Relaxed point defects in Ag6SiSO8 (I41/amd)

Each is one defect in a periodic cell, named by the atoms that it adds and removes. Nearby atoms may have rearranged, and its site needn't be the most stable one. Unless it was free, the lattice is the bulk crystal's, which may come from another functional.

One interstitial Br atom (Ag24BrO32S4Si4, charge -1), loosely relaxed in r2SCAN:
65
Lattice="-6.9337 -6.9337 0 6.9337 -6.9337 0 3.4669 -3.4669 9.0276" pbc="T T T"
Br 0.04 -12.139 1.317
O 5.572 -8.772 1.306
O -1.301 -8.539 1.322
O 1.409 -8.535 1.324
O 1.351 -1.863 1.319
O 3.382 -10.938 1.409
O 3.605 -6.382 1.408
O -3.589 -6.417 1.47
O 3.659 -3.971 1.496
Ag 0.009 -5.193 1.717
Si 0.053 -8.486 2.24
Si -0.011 -1.897 2.231
S -3.419 -5.193 2.279
S 3.462 -5.203 2.288
Ag -3.445 -8.658 2.455
Ag 3.486 -8.657 2.456
O -2.064 -5.194 2.882
O 2.095 -5.195 2.865
O 0.044 -7.104 3.123
O -0.03 -3.274 3.118
O 0.059 -9.735 3.293
O 6.929 -7.577 3.277
O 2.545 -12.083 3.385
O 4.412 -5.265 3.412
Ag 0.01 -12.123 3.834
Ag 1.796 -14.303 4.427
Ag 5.189 -10.201 4.449
Ag -1.75 -9.959 4.418
Ag -1.689 -7.142 4.413
Ag 1.762 -7.123 4.449
Ag 1.71 -3.26 4.398
Ag 1.807 -9.946 4.488
Ag 5.173 -7.395 4.484
O 3.525 -14.239 5.69
O -3.492 -10.05 5.657
O 3.494 -10.044 5.817
O 3.467 -7.313 5.795
O 5.729 -12.131 5.897
O 1.215 -5.201 5.914
O 1.234 -12.179 6.011
O -1.178 -12.142 6.011
Ag -0.012 -8.65 6.398
Ag 6.977 -8.701 6.395
Si -3.448 -8.689 6.601
Si 3.478 -8.67 6.718
S -0.001 -5.199 6.753
S 0.028 -12.156 6.88
Ag 3.49 -12.165 7.012
Ag 3.471 -5.188 6.98
O 2.098 -15.594 7.455
O -2.06 -8.739 7.452
O 6.92 -10.924 7.601
O 2.101 -8.67 7.61
O 4.848 -8.657 7.62
O 0.001 -6.41 7.602
O -0.001 -13.365 7.719
O 0.06 -10.941 7.709
Ag 2.06 -13.777 8.919
Ag 4.952 -13.787 8.891
Ag -2.028 -10.541 8.886
Ag 8.958 -10.498 8.876
Ag 2.052 -10.353 8.99
Ag 4.948 -10.357 8.975
Ag 2.005 -6.964 8.963
Ag 4.906 -6.975 8.983

One interstitial Br atom (Ag24BrO32S4Si4, charge +1), loosely relaxed in r2SCAN:
65
Lattice="-6.9337 -6.9337 0 6.9337 -6.9337 0 3.4669 -3.4669 9.0276" pbc="T T T"
Ag -1.416 -6.875 0.036
Ag 1.422 -6.875 0.043
Ag -1.468 -3.505 0.125
Ag 1.444 -3.512 0.127
Br 0.043 -13.499 0.773
O -1.308 -8.621 1.349
O 3.311 -11.037 1.357
O 1.4 -8.628 1.361
O 3.643 -4.044 1.39
O -3.441 -6.514 1.479
O 3.465 -6.453 1.487
O 5.524 -9.044 1.68
O 1.361 -2.123 1.698
Ag 0.013 -5.121 1.967
Ag 0.011 -11.569 2.275
Si 0.042 -8.524 2.267
S -3.505 -5.257 2.269
S 3.524 -5.211 2.294
Ag -3.443 -8.749 2.547
Si -0.031 -2.048 2.541
Ag 3.444 -8.72 2.575
O 0.063 -7.134 3.127
O -2.264 -5.14 3.071
O 2.282 -5.105 3.095
O 2.267 -12.23 3.185
O 4.681 -5.252 3.216
O 0.022 -9.738 3.385
O 6.878 -7.632 3.504
O -0.033 -3.337 3.588
Ag 1.758 -14.324 4.429
Ag -1.677 -7.235 4.354
Ag 5.094 -7.317 4.55
Ag 1.795 -7.164 4.469
Ag 5.05 -10.172 4.625
Ag -1.749 -10.052 4.595
Ag 1.775 -10.062 4.586
Ag 1.779 -3.228 4.661
O 3.513 -14.277 5.513
O 1.3 -12.368 5.752
O 5.608 -12.32 5.837
O -1.114 -12.128 5.758
O 1.101 -5.223 5.832
O -3.455 -10.026 5.916
O 3.435 -7.258 5.903
O 3.407 -10 5.969
Ag 0.033 -8.546 6.432
Ag 6.902 -8.589 6.457
S 0.098 -12.214 6.591
Si 3.491 -15.475 6.665
S -0.115 -5.248 6.663
Si 3.43 -8.606 6.85
Ag 3.437 -12.174 7.034
Ag 3.489 -5.197 7.129
O 0.293 -10.926 7.335
O 6.677 -10.874 7.381
O 2.101 -15.311 7.488
O -2.047 -8.409 7.486
O -0.044 -13.313 7.56
O -0.007 -6.332 7.648
O 2.059 -8.586 7.749
O 4.798 -8.604 7.751
Ag -1.416 -10.59 8.597
Ag 8.405 -10.602 8.644
Ag 4.879 -13.763 8.96
Ag 2.058 -13.745 8.954

One interstitial Br atom (Ag24BrO32S4Si4, atomic moments summing to 1 μB), loosely relaxed in r2SCAN:
65
Lattice="-6.9337 -6.9337 0 6.9337 -6.9337 0 3.4669 -3.4669 9.0276" pbc="T T T"
Ag -1.432 -6.878 0.036
Ag 1.428 -6.866 0.035
Ag -1.472 -3.524 0.125
Ag 1.449 -3.51 0.116
Br 0.034 -13.562 0.864
O 3.287 -11.041 1.34
O -1.314 -8.597 1.38
O 1.403 -8.597 1.375
O 3.647 -4.058 1.373
O -3.485 -6.517 1.464
O 3.499 -6.468 1.461
O 5.532 -9.106 1.712
O 1.367 -2.175 1.735
Ag 0.007 -5.136 1.944
Ag -0.003 -11.518 2.198
S 3.403 -12.194 2.253
Si 0.047 -8.504 2.282
S 3.54 -5.228 2.271
Ag -3.449 -8.752 2.552
Ag 3.458 -8.728 2.569
Si -0.026 -2.112 2.574
O -2.285 -5.152 3.043
O 0.07 -7.118 3.142
O 2.298 -5.138 3.073
O 2.247 -12.218 3.176
O 4.697 -5.256 3.193
O 0.033 -9.734 3.379
O 6.874 -7.7 3.533
O -0.023 -3.409 3.603
Ag -1.689 -7.23 4.35
Ag 1.764 -14.322 4.428
Ag 5.081 -7.315 4.55
Ag 1.799 -7.166 4.473
Ag 5.045 -10.193 4.627
Ag -1.776 -10.066 4.573
Ag 1.775 -10.068 4.58
Ag 1.822 -3.244 4.649
O 3.516 -14.252 5.537
O -1.106 -12.127 5.747
O 1.309 -12.345 5.772
O 1.113 -5.229 5.846
O 5.62 -12.325 5.867
O 3.422 -7.254 5.914
O -3.448 -10.014 5.963
O 3.398 -10.001 5.969
Ag 6.909 -8.583 6.427
Ag 0.021 -8.526 6.407
S 0.095 -12.201 6.593
Si 3.496 -15.449 6.679
S -0.098 -5.25 6.681
Si 3.422 -8.608 6.847
Ag 3.443 -12.16 7.046
Ag 3.488 -5.205 7.138
O 0.269 -10.913 7.34
O 6.695 -10.873 7.393
O 2.104 -15.281 7.505
O -2.046 -8.383 7.507
O -0.047 -13.303 7.558
O 2.049 -8.597 7.739
O 4.799 -8.604 7.734
O 0.016 -6.329 7.67
Ag -1.468 -10.549 8.543
Ag 8.458 -10.508 8.563
Ag 2.043 -13.697 8.955
Ag 4.88 -13.72 8.962
